Relaxed crystal structures

Sc3As2S (Immm), relaxed in r2SCAN+rVV10:
{"group": "Immm", "cell": {"a": 3.802, "b": 5.379, "c": 11.387}, "sites": [["Sc", "2a", 0, 0, 0], ["Sc", "4i", 0, 0, 0.3341], ["As", "4j", 0.5, 0, 0.1669], ["S", "2d", 0.5, 0, 0.5]]}

Sc3As2S (C2/m), relaxed in r2SCAN+rVV10:
{"group": "C2/m", "cell": {"a": 6.588, "b": 11.4, "c": 6.579, "beta": 109.5}, "sites": [["S", "4g", 0, 0.1667, 0], ["As", "2b", 0, 0.5, 0], ["As", "2c", 0, 0, 0.5], ["As", "4h", 0, 0.3338, 0.5], ["Sc", "4i", 0.2486, 0, 0.2485], ["Sc", "8j", 0.2504, 0.333, 0.2502]]}

Ho3As2S (Immm), relaxed in r2SCAN+rVV10:
{"group": "Immm", "cell": {"a": 4.007, "b": 5.655, "c": 11.983}, "sites": [["Ho", "2a", 0, 0, 0], ["Ho", "4i", 0, 0, 0.3335], ["As", "4j", 0.5, 0, 0.1667], ["S", "2d", 0.5, 0, 0.5]]}

Zr2P3S (P4mm), relaxed in r2SCAN+rVV10:
{"group": "P4mm", "cell": {"a": 3.595, "c": 7.829}, "sites": [["Zr", "1a", 0, 0, 0], ["Zr", "1b", 0.5, 0.5, 0.4685], ["P", "1a", 0, 0, 0.3555], ["P", "2c", 0.5, 0, 0.7361], ["S", "1b", 0.5, 0.5, 0.1107]]}

Sc3As2S (Immm), relaxed in PBEsol:
{"group": "Immm", "cell": {"a": 3.769, "b": 5.334, "c": 11.285}, "sites": [["Sc", "2a", 0, 0, 0], ["Sc", "4i", 0, 0, 0.3356], ["As", "4j", 0.5, 0, 0.1674], ["S", "2d", 0.5, 0, 0.5]]}
